Relaxed surfaces of Zn15Al (P-6m2)

Miller indices refer to the conventional cell with roughly a = 5.2 Å, c = 9.8 Å. A slab's termination, or an adsorbate's site, needn't be the most stable one. Unless it was free, the lattice is the bulk crystal's, which may come from another functional.

A (0001) slab (2 Al and 30 Zn atoms), relaxed in r2SCAN+rVV10 with the first 16 atoms held:
32
Lattice="5.2 0 0 -2.6 4.5034 0 0 0 31.1177" pbc="T T F"
Al 0 0 11.876
Zn 2.6 0 11.876
Zn -1.3 2.252 11.876
Zn 1.3 2.252 11.876
Zn 1.302 0.752 14.333
Zn 3.898 0.752 14.333
Zn 0 3.002 14.335
Zn 2.6 3 14.333
Zn 0 0 16.783
Zn 2.6 0 16.783
Zn -1.3 2.252 16.783
Zn 1.3 2.252 16.783
Zn 1.302 0.752 19.232
Zn 3.898 0.752 19.232
Zn 0 3.002 19.23
Zn 2.6 3 19.232
Zn 0 0 7.057
Zn 2.6 0 7.078
Zn -1.3 2.252 7.078
Zn 1.3 2.252 7.078
Zn 1.302 0.752 9.502
Zn 3.898 0.752 9.502
Zn 0 3.002 9.508
Zn 2.6 3 9.502
Al 0 0 21.6
Zn 2.6 0.001 21.595
Zn 1.301 2.251 21.595
Zn 3.9 2.251 21.595
Zn 1.304 0.753 24.019
Zn 3.897 0.753 24.019
Zn 0 3.002 24.025
Zn 2.6 2.998 24.019

A (10-10) slab (3 Al and 45 Zn atoms), relaxed in r2SCAN+rVV10 with the first 16 atoms held:
48
Lattice="5.2 0 0 0 9.8127 0 0 0 25.9503" pbc="T T F"
Zn 1.302 2.449 11.473
Zn 3.898 2.449 11.473
Zn 1.302 7.363 11.473
Zn 3.898 7.363 11.473
Zn 0 0 12.225
Zn 2.6 0 12.225
Al 0 4.906 12.225
Zn 2.6 4.906 12.225
Zn 0 2.449 13.729
Zn 2.6 2.448 13.726
Zn 0 7.363 13.729
Zn 2.6 7.365 13.726
Zn 1.3 0 14.477
Zn 3.9 0 14.477
Zn 1.3 4.906 14.477
Zn 3.9 4.906 14.477
Zn 1.296 2.407 6.994
Zn 3.904 2.407 6.994
Zn 1.296 7.406 6.994
Zn 3.904 7.406 6.994
Zn 0 0 7.295
Zn 2.6 0 7.288
Zn 0 4.906 7.267
Al 2.6 4.906 7.349
Zn 0 2.453 9.268
Zn 2.6 2.457 9.267
Zn 0 7.36 9.268
Zn 2.6 7.355 9.267
Zn 1.3 0 9.795
Zn 3.9 0 9.795
Zn 1.294 4.906 9.79
Zn 3.906 4.906 9.79
Zn 1.298 2.448 16.151
Zn 3.902 2.448 16.151
Zn 1.298 7.364 16.151
Zn 3.902 7.364 16.151
Zn 0 0 16.673
Zn 2.6 0 16.681
Zn 0 4.906 16.711
Al 2.6 4.906 16.734
Zn 2.6 2.467 18.642
Zn 2.6 7.345 18.642
Zn 0 2.449 18.659
Zn 0 7.364 18.659
Zn 1.299 0 18.939
Zn 3.901 0 18.939
Zn 1.286 4.906 19.031
Zn 3.914 4.906 19.031

A (10-11) slab (3 Al and 45 Zn atoms), relaxed in r2SCAN+rVV10 with the first 20 atoms held:
48
Lattice="5.2 0 0 2.6 10.7967 0 0 0 26.219" pbc="T T F"
Zn 1.3 3.52 11.063
Zn 3.9 3.52 11.063
Zn 2.6 8.918 11.063
Zn 5.2 8.918 11.063
Zn 1.298 0.661 11.401
Zn 3.902 0.661 11.401
Zn 2.6 6.068 11.406
Zn 5.2 6.065 11.408
Al 2.6 2.581 13.109
Zn 5.2 2.581 13.109
Zn 3.9 7.979 13.109
Zn 6.5 7.979 13.109
Zn 2.6 10.517 13.448
Zn 1.298 5.127 13.451
Zn 3.902 5.127 13.451
Zn 5.2 10.517 13.451
Zn 1.3 1.642 15.156
Zn 3.9 1.642 15.156
Zn 2.6 7.04 15.156
Zn 5.2 7.04 15.156
Zn 2.599 0.124 6.954
Zn 5.199 0.12 6.953
Zn 1.299 2.337 7.144
Zn 3.898 2.337 7.143
Zn 2.601 8.271 7.946
Zn 5.201 8.263 7.949
Zn 2.6 4.24 8.393
Al 5.2 4.175 8.582
Zn 3.89 6.389 9.101
Zn 6.511 6.39 9.102
Zn 3.904 10.162 9.129
Zn 6.497 10.162 9.129
Zn 2.599 1.74 9.463
Zn 5.199 1.676 9.463
Zn 2.599 4.207 15.532
Zn 5.199 4.218 15.546
Zn 3.899 9.447 15.482
Zn 6.501 9.449 15.483
Zn 3.898 5.973 17.224
Zn 6.499 5.973 17.223
Zn 2.599 1.393 17.545
Al 5.199 1.399 17.503
Zn 2.598 8.118 17.659
Zn 5.199 8.114 17.665
Zn 1.311 3.562 17.826
Zn 3.888 3.562 17.826
Zn 3.908 10.151 18.269
Zn 6.489 10.151 18.268

A (11-23) slab (6 Al and 90 Zn atoms), relaxed in r2SCAN+rVV10 with the first 36 atoms held:
96
Lattice="9.0067 0 0 4.5034 12.5352 0 0 0 26.1551" pbc="T T F"
Zn 5.255 3.336 11.047
Zn 9.758 3.338 11.044
Zn 7.503 9.599 11.041
Zn 12.009 9.598 11.04
Zn 4.503 6.064 11.552
Zn 9.007 6.064 11.552
Zn 6.755 12.331 11.552
Zn 11.258 12.331 11.552
Zn 3.002 2.53 12.064
Zn 7.503 2.528 12.063
Zn 5.255 8.791 12.057
Zn 9.758 8.789 12.06
Zn 2.252 5.255 12.569
Zn 6.755 5.255 12.569
Zn 4.504 11.522 12.569
Al 9.007 11.522 12.569
Zn 0.752 1.718 13.082
Zn 5.255 1.721 13.079
Zn 3 7.981 13.076
Zn 7.506 7.98 13.075
Zn 4.503 4.446 13.587
Zn 9.007 4.446 13.587
Zn 6.755 10.714 13.587
Zn 11.258 10.713 13.587
Zn 3 0.91 14.098
Zn 7.506 0.912 14.099
Zn 5.255 7.171 14.095
Zn 9.758 7.173 14.092
Zn 2.252 3.637 14.605
Zn 6.755 3.637 14.605
Al 4.503 9.904 14.605
Zn 9.007 9.904 14.605
Zn 0.752 0.103 15.114
Zn 5.255 0.1 15.118
Zn 3.002 6.362 15.11
Zn 7.503 6.363 15.111
Zn 2.212 0.515 7.411
Zn 4.492 6.807 7.469
Zn 2.208 3.116 7.656
Zn 4.479 9.356 7.688
Zn 9.022 1.813 8.047
Zn 4.517 4.349 7.974
Zn 2.246 5.61 7.981
Zn 6.766 10.57 7.963
Zn 8.967 11.829 7.964
Zn 4.503 11.85 7.951
Al 4.433 1.808 8.067
Zn 9.041 4.317 8.15
Zn 6.724 5.599 8.062
Zn 6.702 8.081 8.11
Zn 11.282 10.571 8.055
Zn 11.269 8.091 8.168
Zn 8.947 9.265 8.199
Zn 6.713 3.028 8.289
Zn 6.738 0.495 8.704
Zn 8.987 6.783 8.808
Zn 2.253 1.654 9.804
Zn 4.477 7.905 9.829
Zn 3.026 4.28 10.14
Zn 5.27 10.545 10.127
Zn 9.778 10.641 10.211
Zn 7.525 4.386 10.278
Al 8.942 0.61 10.46
Zn 4.528 0.697 10.51
Zn 11.182 6.867 10.501
Zn 6.784 6.975 10.555
Zn 8.911 2.757 15.634
Zn 6.787 9.036 15.629
Zn 11.191 9.023 15.638
Zn 4.535 2.807 15.658
Zn 9.77 5.336 15.865
Zn 12.028 11.632 15.903
Zn 7.509 11.65 16.024
Zn 5.254 5.4 16.055
Zn 2.264 1.778 16.319
Zn 4.536 7.994 16.374
Al 9.016 9.198 17.298
Zn 6.769 2.919 17.371
Zn 6.726 0.424 17.946
Zn 2.338 5.357 17.918
Zn 8.995 6.655 17.923
Zn 9.061 1.607 17.997
Zn 11.319 7.873 18.036
Zn 4.48 1.61 18.066
Zn 9.048 4.102 18.113
Zn 6.75 7.894 18.068
Zn 11.297 10.378 18.121
Zn 4.542 11.652 18.063
Zn 6.833 5.356 18.195
Zn 9.063 11.642 18.16
Zn 4.566 4.067 18.298
Zn 6.768 10.366 18.279
Zn 2.261 0.33 18.438
Zn 2.271 2.916 18.643
Al 4.547 6.596 18.62
Zn 4.508 9.202 18.716

A (20-21) slab (5 Al and 75 Zn atoms), relaxed in r2SCAN+rVV10 with the first 32 atoms held:
80
Lattice="5.2 0 0 2.6 20.1355 0 0 0 23.9991" pbc="T T F"
Zn 2.6 1.044 10.264
Zn 5.2 1.043 10.261
Zn 3.902 11.112 10.26
Zn 6.498 11.112 10.26
Zn 2.6 8.557 10.445
Zn 5.2 8.557 10.445
Zn 3.9 18.625 10.445
Zn 6.5 18.625 10.445
Zn 2.6 5.833 11.363
Zn 5.2 5.836 11.361
Zn 3.902 15.902 11.359
Zn 6.498 15.902 11.359
Zn 1.3 3.271 11.543
Zn 3.9 3.271 11.543
Al 2.6 13.339 11.542
Zn 5.2 13.339 11.542
Zn 1.302 0.541 12.455
Zn 3.898 0.541 12.455
Zn 2.6 10.608 12.458
Zn 5.2 10.607 12.456
Zn 1.3 8.053 12.64
Zn 3.9 8.053 12.64
Zn 2.6 18.121 12.64
Zn 5.2 18.121 12.64
Zn 1.302 5.33 13.554
Zn 3.898 5.33 13.554
Zn 2.6 15.397 13.557
Zn 5.2 15.4 13.555
Zn 2.6 2.768 13.737
Al 5.2 2.768 13.737
Zn 3.9 12.835 13.737
Zn 6.5 12.835 13.737
Zn 2.599 15.076 6.631
Al 5.199 15.074 6.641
Zn 2.601 6.481 6.919
Zn 5.201 6.479 6.908
Zn 1.294 4.229 6.953
Zn 3.908 4.227 6.952
Zn 1.301 8.6 7.841
Zn 3.9 8.6 7.841
Zn 6.507 13.079 7.846
Zn 3.892 13.079 7.852
Zn 3.895 17.077 7.898
Zn 6.504 17.079 7.891
Zn 1.299 1.577 7.958
Zn 3.898 1.577 7.956
Zn 2.6 10.829 7.965
Zn 5.199 10.824 7.969
Zn 2.6 19.348 8.132
Zn 5.2 19.341 8.131
Al 2.6 3.725 9.235
Zn 5.2 3.726 9.235
Zn 1.298 6.266 9.243
Zn 3.902 6.27 9.244
Zn 5.2 15.046 9.335
Zn 2.599 15.077 9.302
Zn 2.599 7.542 14.743
Zn 3.898 10.088 14.704
Zn 6.502 10.088 14.702
Zn 3.898 17.486 14.712
Zn 6.504 17.487 14.712
Zn 5.199 7.583 14.756
Zn 2.603 12.196 16.003
Zn 3.901 14.537 16.015
Zn 6.502 14.539 16.009
Zn 1.308 2.996 16.081
Zn 3.892 2.995 16.078
Al 5.203 12.16 16.094
Zn 2.599 5.233 16.181
Zn 5.199 5.231 16.151
Zn 2.6 0.846 16.612
Zn 5.2 0.847 16.594
Zn 2.6 16.616 16.895
Zn 5.201 16.622 16.894
Zn 2.598 9.616 16.978
Zn 5.198 9.603 17.006
Zn 3.896 18.832 17.035
Zn 6.504 18.832 17.037
Zn 1.3 7.369 17.072
Zn 3.897 7.369 17.072

A (11-20) slab (4 Al and 60 Zn atoms), relaxed in r2SCAN+rVV10:
64
Lattice="9.0067 0 0 0 9.8127 0 0 0 24.3401" pbc="T T F"
Zn 2.148 0 7.125
Zn 0.848 2.454 7.118
Zn 2.119 4.906 7.084
Zn 0.848 7.359 7.118
Zn 3.187 2.433 7.928
Zn 8.783 4.906 7.878
Zn 3.187 7.38 7.928
Zn 8.824 0 7.972
Al 4.392 4.906 8.229
Zn 4.362 0 8.298
Zn 7.65 2.444 8.298
Zn 7.65 7.369 8.298
Zn 6.67 0 9.322
Zn 5.332 2.412 9.3
Zn 6.688 4.906 9.317
Zn 5.332 7.4 9.3
Zn 2.121 0 9.713
Zn 0.885 2.45 9.707
Zn 2.171 4.906 9.675
Zn 0.885 7.363 9.707
Zn 8.878 0 10.782
Zn 3.128 2.431 10.77
Al 8.907 4.906 10.766
Zn 3.128 7.381 10.77
Zn 4.428 0 10.889
Zn 7.57 2.444 10.884
Zn 4.434 4.906 10.867
Zn 7.57 7.369 10.884
Zn 6.67 0 12.064
Zn 5.327 2.453 12.056
Zn 6.668 4.906 12.081
Zn 5.327 7.36 12.056
Zn 2.167 0 12.276
Zn 0.823 2.453 12.284
Zn 2.164 4.906 12.259
Zn 0.823 7.36 12.284
Zn 8.932 0 13.451
Zn 3.067 2.444 13.456
Zn 8.938 4.906 13.473
Zn 3.067 7.369 13.456
Zn 4.375 0 13.559
Zn 7.631 2.431 13.57
Al 4.404 4.906 13.574
Zn 7.631 7.381 13.57
Zn 6.624 0 14.627
Zn 5.388 2.45 14.633
Zn 5.388 7.363 14.633
Zn 6.674 4.906 14.665
Zn 2.166 0 15.018
Zn 0.829 2.412 15.04
Zn 2.184 4.906 15.023
Zn 0.829 7.4 15.04
Zn 8.865 0 16.042
Zn 3.147 2.444 16.042
Zn 3.147 7.369 16.042
Al 8.895 4.906 16.111
Zn 4.321 0 16.368
Zn 7.69 2.433 16.412
Zn 7.69 7.38 16.412
Zn 4.279 4.906 16.462
Zn 6.652 0 17.215
Zn 5.351 2.454 17.222
Zn 5.351 7.359 17.222
Zn 6.622 4.906 17.256

A (20-21) slab (5 Al and 75 Zn atoms), relaxed in r2SCAN+rVV10 with the first 32 atoms held:
80
Lattice="5.2 0 0 2.6 20.1355 0 0 0 24.0009" pbc="T T F"
Zn 2.6 5.833 10.267
Zn 5.2 5.836 10.265
Zn 3.902 15.902 10.264
Zn 6.498 15.902 10.264
Zn 1.3 3.271 10.447
Zn 3.9 3.271 10.447
Al 2.6 13.339 10.447
Zn 5.2 13.339 10.446
Zn 1.302 0.541 11.359
Zn 3.898 0.541 11.359
Zn 2.6 10.608 11.363
Zn 5.2 10.607 11.36
Zn 1.3 8.053 11.544
Zn 3.9 8.053 11.544
Zn 2.6 18.121 11.544
Zn 5.2 18.121 11.544
Zn 1.302 5.33 12.458
Zn 3.898 5.33 12.458
Zn 2.6 15.397 12.462
Zn 5.2 15.4 12.46
Zn 2.6 2.768 12.641
Al 5.2 2.768 12.641
Zn 3.9 12.835 12.642
Zn 6.5 12.835 12.642
Zn 2.6 0.036 13.555
Zn 5.2 0.037 13.557
Zn 3.898 10.105 13.554
Zn 6.502 10.105 13.554
Zn 2.6 7.55 13.739
Zn 5.2 7.55 13.739
Zn 3.9 17.617 13.739
Zn 6.5 17.617 13.739
Zn 1.297 1.32 6.925
Zn 3.898 1.319 6.925
Zn 1.299 10.018 6.87
Zn 3.898 10.018 6.869
Zn 5.197 19.201 7.048
Zn 2.598 12.201 7.122
Zn 5.199 12.206 7.105
Zn 2.597 19.214 7.055
Zn 2.599 7.88 7.321
Zn 5.199 7.881 7.322
Zn 5.198 3.482 7.808
Al 2.598 3.454 7.955
Zn 1.294 5.769 7.961
Zn 3.904 5.769 7.961
Zn 3.901 14.273 7.985
Zn 6.495 14.27 7.992
Zn 2.6 16.596 7.965
Zn 5.2 16.589 7.958
Zn 2.6 0.959 9.242
Zn 5.199 1.022 9.239
Zn 3.906 11.217 9.273
Zn 6.494 11.218 9.274
Zn 3.896 18.585 9.295
Zn 6.501 18.583 9.294
Zn 1.313 2.077 14.742
Zn 3.888 2.076 14.742
Zn 3.9 14.974 14.715
Zn 6.501 14.978 14.716
Zn 2.601 12.396 14.77
Al 5.202 12.383 14.797
Zn 1.301 7.838 16.027
Zn 3.901 7.838 16.028
Zn 2.599 17.011 16.036
Zn 5.199 17.02 16.036
Zn 3.897 19.351 15.98
Zn 6.506 19.352 15.982
Zn 2.601 10.049 16.281
Zn 5.202 10.044 16.256
Zn 2.601 5.685 16.503
Zn 5.201 5.687 16.517
Zn 5.204 14.387 16.945
Al 2.601 1.31 17.017
Zn 5.202 1.313 16.959
Zn 1.296 3.553 17.023
Zn 3.907 3.553 17.027
Zn 2.603 14.405 16.961
Zn 3.891 12.159 17.151
Zn 6.514 12.157 17.151

A (10-11) slab (3 Al and 45 Zn atoms), relaxed in r2SCAN+rVV10 with the first 16 atoms held:
48
Lattice="5.2 0 0 2.6 10.7967 0 0 0 24.5139" pbc="T T F"
Zn 1.3 3.52 11.063
Zn 3.9 3.52 11.063
Zn 2.6 8.918 11.063
Zn 5.2 8.918 11.063
Zn 1.298 0.661 11.401
Zn 3.902 0.661 11.401
Zn 2.6 6.068 11.406
Zn 5.2 6.065 11.408
Al 2.6 2.581 13.109
Zn 5.2 2.581 13.109
Zn 3.9 7.979 13.109
Zn 6.5 7.979 13.109
Zn 2.6 10.517 13.448
Zn 1.298 5.127 13.451
Zn 3.902 5.127 13.451
Zn 5.2 10.517 13.451
Zn 2.601 10.527 6.668
Zn 5.202 10.539 6.668
Zn 1.298 1.932 7.08
Zn 3.905 1.933 7.078
Zn 3.899 5.723 7.234
Zn 6.501 5.724 7.238
Zn 2.599 7.94 7.239
Zn 5.199 7.941 7.234
Zn 2.601 3.857 8.454
Al 5.2 3.879 8.598
Zn 3.906 9.763 8.887
Zn 6.496 9.763 8.887
Zn 5.2 1.247 9.309
Zn 2.6 1.332 9.325
Zn 3.899 7.144 9.513
Zn 6.499 7.145 9.513
Zn 1.288 1.451 15.039
Zn 3.914 1.451 15.039
Zn 2.6 7.23 15.147
Zn 5.2 7.213 15.135
Zn 3.899 9.577 15.582
Zn 6.5 9.578 15.583
Zn 2.6 4.744 15.974
Zn 5.2 4.737 15.96
Zn 2.601 0.717 17.281
Zn 3.9 2.95 17.276
Zn 1.301 2.95 17.278
Al 5.201 0.665 17.373
Zn 3.903 6.699 17.393
Zn 6.496 6.699 17.394
Zn 2.599 8.865 17.848
Zn 5.199 8.9 17.817

A (21-30) slab (7 Al and 105 Zn atoms), relaxed in r2SCAN+rVV10 with the first 48 atoms held:
112
Lattice="9.8127 0 0 0 13.758 0 0 0 26.9873" pbc="T T F"
Zn 2.449 4.912 11.221
Zn 7.363 4.912 11.221
Zn 2.448 11.793 11.223
Zn 7.365 11.793 11.223
Zn 0 3.44 11.507
Zn 4.906 3.44 11.506
Zn 0 10.318 11.507
Zn 4.906 10.318 11.507
Zn 2.449 0.491 12.076
Zn 7.363 0.491 12.076
Zn 2.449 7.373 12.074
Zn 7.363 7.373 12.074
Zn 0 5.896 12.358
Al 4.906 5.896 12.358
Zn 0 12.775 12.358
Zn 4.906 12.776 12.358
Zn 2.448 2.948 12.925
Zn 7.365 2.948 12.925
Zn 2.449 9.826 12.923
Zn 7.363 9.826 12.923
Zn 0 1.474 13.209
Zn 4.906 1.474 13.209
Zn 0 8.353 13.209
Zn 4.906 8.353 13.209
Zn 2.449 5.404 13.778
Zn 7.363 5.404 13.778
Zn 2.449 12.286 13.776
Zn 7.363 12.286 13.776
Zn 0 3.931 14.06
Zn 4.906 3.931 14.06
Zn 0 10.81 14.06
Al 4.906 10.81 14.06
Zn 2.449 0.981 14.626
Zn 7.363 0.981 14.626
Zn 2.448 7.862 14.627
Zn 7.365 7.862 14.627
Zn 0 6.388 14.911
Zn 4.906 6.387 14.911
Zn 0 13.267 14.911
Zn 4.906 13.267 14.911
Zn 2.449 3.442 15.478
Zn 7.363 3.442 15.478
Zn 2.449 10.318 15.481
Zn 7.363 10.318 15.481
Zn 0 1.965 15.762
Al 4.906 1.965 15.762
Zn 0 8.844 15.762
Zn 4.906 8.845 15.762
Zn 2.437 13.322 7.137
Zn 7.375 13.322 7.137
Zn 0 12.054 7.375
Zn 4.906 12.072 7.359
Zn 4.906 0.8 7.566
Zn 0 0.778 7.659
Zn 2.452 2.028 7.865
Zn 7.361 2.028 7.865
Zn 0 3.166 8.525
Zn 4.906 3.186 8.457
Zn 2.437 11.205 8.476
Zn 7.376 11.205 8.476
Zn 2.454 4.428 8.668
Zn 7.359 4.428 8.668
Al 4.906 9.969 8.905
Zn 0 10.015 8.955
Zn 4.906 5.504 9.464
Zn 2.426 6.817 9.524
Zn 7.387 6.817 9.524
Zn 2.431 0.014 9.616
Zn 7.381 0.014 9.616
Zn 0 5.467 9.561
Zn 4.906 12.411 9.891
Zn 0 12.472 9.888
Zn 2.404 9.286 10.165
Zn 7.408 9.286 10.165
Zn 2.445 2.478 10.434
Zn 7.368 2.478 10.434
Zn 0 7.873 10.426
Zn 4.906 7.866 10.43
Zn 0 1.144 10.479
Al 4.906 1.112 10.46
Zn 0 11.278 16.548
Zn 2.42 12.596 16.532
Zn 7.392 12.596 16.532
Zn 2.431 5.874 16.561
Zn 7.382 5.874 16.561
Zn 4.906 11.281 16.596
Zn 4.906 4.444 16.828
Zn 0 4.469 16.811
Zn 2.441 1.266 17.092
Zn 7.371 1.266 17.092
Zn 2.43 8.268 17.443
Zn 7.382 8.268 17.443
Zn 0 13.742 17.373
Zn 4.906 13.709 17.387
Zn 0 6.93 17.46
Al 4.906 6.91 17.529
Zn 2.425 3.723 18.022
Zn 7.387 3.723 18.022
Zn 0 9.317 18.316
Zn 4.906 9.314 18.329
Zn 0 2.545 18.502
Zn 4.906 2.547 18.525
Zn 2.404 10.573 18.463
Zn 7.408 10.573 18.463
Zn 0 11.722 19.115
Al 4.906 11.711 19.186
Zn 2.425 12.957 19.369
Zn 7.387 12.957 19.369
Zn 2.432 1.684 19.6
Zn 7.381 1.684 19.6
Zn 0 0.433 19.86
Zn 4.906 0.456 19.873

A (20-23) slab (6 Al and 90 Zn atoms), relaxed in r2SCAN+rVV10 with the first 40 atoms held:
96
Lattice="5.2 0 0 2.6 23.826 0 0 0 25.0682" pbc="T T F"
Zn 1.302 6.491 10.526
Zn 3.898 6.491 10.526
Zn 2.6 18.405 10.528
Zn 5.2 18.402 10.529
Zn 1.3 9.359 10.679
Zn 3.9 9.359 10.679
Zn 2.6 21.272 10.679
Zn 5.2 21.272 10.679
Zn 5.2 11.801 11.449
Zn 3.898 23.716 11.449
Zn 6.502 23.716 11.449
Zn 2.6 11.801 11.452
Zn 1.3 2.764 11.607
Zn 3.9 2.764 11.607
Al 2.6 14.678 11.607
Zn 5.2 14.678 11.606
Zn 2.6 5.215 12.383
Zn 5.2 5.213 12.384
Zn 3.902 17.128 12.381
Zn 6.498 17.128 12.381
Zn 2.6 8.083 12.534
Zn 5.2 8.083 12.534
Zn 3.9 19.996 12.534
Zn 6.5 19.996 12.534
Zn 1.302 10.527 13.304
Zn 3.898 10.527 13.304
Zn 2.6 22.437 13.304
Zn 5.2 22.438 13.307
Al 2.6 1.488 13.461
Zn 5.2 1.488 13.461
Zn 3.9 13.401 13.462
Zn 6.5 13.401 13.462
Zn 1.298 3.938 14.235
Zn 3.902 3.938 14.235
Zn 2.6 15.849 14.238
Zn 5.2 15.852 14.237
Zn 1.3 6.806 14.389
Zn 3.9 6.806 14.389
Zn 2.6 18.719 14.389
Zn 5.2 18.719 14.389
Zn 2.599 0.471 7.144
Zn 5.199 0.462 7.133
Zn 1.308 5.299 7.638
Zn 3.89 5.3 7.638
Zn 1.3 2.647 7.725
Zn 3.898 2.646 7.725
Al 5.199 17.847 7.825
Zn 2.6 17.867 7.833
Zn 2.598 7.411 8.361
Zn 5.199 7.391 8.374
Zn 2.6 9.925 8.409
Zn 5.201 9.91 8.413
Zn 3.896 19.993 8.695
Zn 6.503 19.992 8.694
Zn 2.6 14.144 8.812
Zn 5.2 14.145 8.817
Zn 3.899 22.709 8.759
Zn 6.501 22.706 8.756
Zn 3.903 11.998 9.08
Zn 6.498 11.998 9.081
Zn 3.901 16.211 9.61
Zn 6.499 16.211 9.607
Zn 2.6 1.295 9.726
Zn 5.2 1.303 9.727
Zn 2.599 4.131 9.709
Al 5.199 4.143 9.707
Zn 3.892 20.978 15.135
Zn 6.512 20.977 15.135
Zn 2.6 9.172 15.18
Zn 5.199 9.158 15.169
Zn 2.6 11.96 15.185
Al 5.2 11.973 15.235
Zn 1.293 0.016 15.264
Zn 3.907 0.016 15.264
Zn 3.899 14.323 16.167
Zn 6.498 14.322 16.165
Zn 3.9 16.992 16.169
Zn 6.496 16.992 16.17
Zn 2.6 5.74 16.508
Zn 5.199 5.746 16.518
Zn 1.298 3.586 16.889
Zn 3.902 3.586 16.89
Zn 2.601 1.44 17.213
Zn 5.201 1.446 17.207
Zn 1.299 7.903 17.157
Zn 3.898 7.903 17.155
Zn 1.305 10.541 17.205
Zn 3.894 10.541 17.205
Zn 5.204 21.293 17.335
Zn 5.196 18.785 17.382
Zn 2.596 18.608 17.529
Al 2.604 21.104 17.486
Zn 2.599 12.73 17.801
Zn 5.199 12.732 17.833
Zn 3.893 23.28 18.054
Zn 6.512 23.28 18.054

A (21-30) slab (7 Al and 105 Zn atoms), relaxed in r2SCAN+rVV10 with the first 48 atoms held:
112
Lattice="9.8127 0 0 0 13.758 0 0 0 25.2894" pbc="T T F"
Zn 2.448 2.948 10.376
Zn 7.365 2.948 10.376
Zn 2.449 9.826 10.374
Zn 7.363 9.826 10.374
Zn 0 1.474 10.66
Zn 4.906 1.474 10.66
Zn 0 8.353 10.66
Zn 4.906 8.353 10.659
Zn 2.449 5.404 11.229
Zn 7.363 5.404 11.229
Zn 2.449 12.286 11.227
Zn 7.363 12.286 11.227
Zn 0 3.931 11.511
Zn 4.906 3.931 11.511
Zn 0 10.81 11.511
Al 4.906 10.81 11.511
Zn 2.449 0.981 12.076
Zn 7.363 0.981 12.076
Zn 2.448 7.862 12.078
Zn 7.365 7.862 12.078
Zn 0 6.388 12.362
Zn 4.906 6.387 12.362
Zn 0 13.267 12.362
Zn 4.906 13.267 12.361
Zn 2.449 3.442 12.929
Zn 7.363 3.442 12.929
Zn 2.449 10.318 12.931
Zn 7.363 10.318 12.931
Zn 0 1.965 13.213
Al 4.906 1.965 13.213
Zn 0 8.844 13.213
Zn 4.906 8.845 13.213
Zn 2.449 5.895 13.778
Zn 7.363 5.895 13.778
Zn 2.448 12.775 13.78
Zn 7.365 12.775 13.78
Zn 0 4.422 14.064
Zn 4.906 4.422 14.064
Zn 0 11.301 14.064
Zn 4.906 11.301 14.064
Zn 2.449 1.473 14.633
Zn 7.363 1.473 14.633
Zn 2.449 8.355 14.631
Zn 7.363 8.355 14.631
Zn 0 0 14.915
Zn 4.906 0 14.915
Zn 0 6.879 14.915
Al 4.906 6.879 14.915
Zn 2.392 0.065 7.079
Zn 7.42 0.065 7.079
Zn 2.414 6.946 7.071
Zn 7.399 6.946 7.071
Zn 4.906 5.689 7.245
Zn 0 1.397 7.327
Zn 4.906 12.478 7.319
Zn 0 5.772 7.358
Zn 0 8.271 7.366
Zn 0 12.652 7.357
Zn 4.906 8.11 7.76
Al 4.906 1.162 7.874
Zn 2.395 2.439 7.86
Zn 7.418 2.439 7.86
Zn 2.427 9.319 7.859
Zn 7.386 9.319 7.859
Zn 2.422 4.891 8.501
Zn 7.39 4.891 8.501
Zn 2.414 11.772 8.515
Zn 7.399 11.772 8.515
Zn 0 3.505 8.773
Zn 4.906 3.531 8.766
Zn 0 10.39 8.779
Zn 4.906 10.388 8.778
Zn 2.45 0.453 9.615
Zn 7.363 0.453 9.615
Zn 2.423 7.328 9.614
Zn 7.39 7.328 9.614
Al 4.906 5.933 9.796
Zn 4.906 12.833 9.82
Zn 0 5.919 9.855
Zn 0 12.806 9.859
Zn 2.427 3.888 15.442
Zn 7.386 3.888 15.442
Zn 2.46 10.772 15.43
Zn 7.353 10.772 15.43
Zn 0 2.484 15.668
Zn 4.906 2.501 15.731
Zn 0 9.365 15.673
Zn 4.906 9.361 15.696
Zn 2.448 6.3 16.509
Zn 7.365 6.3 16.509
Zn 2.423 13.162 16.51
Zn 7.39 13.162 16.51
Zn 0 4.92 16.767
Zn 4.906 4.909 16.768
Zn 0 11.78 16.768
Al 4.906 11.779 16.816
Zn 0 0.481 17.427
Zn 4.906 0.527 17.425
Zn 0 7.367 17.422
Zn 4.906 7.357 17.471
Zn 2.427 1.613 17.699
Zn 7.386 1.613 17.699
Zn 2.419 4.08 17.944
Zn 7.394 4.08 17.944
Zn 2.447 8.428 17.87
Zn 7.366 8.428 17.87
Zn 2.427 10.909 17.935
Zn 7.386 10.909 17.935
Zn 0 2.868 18.21
Zn 0 9.728 18.213
Al 4.906 2.878 18.34
Zn 4.906 9.691 18.262
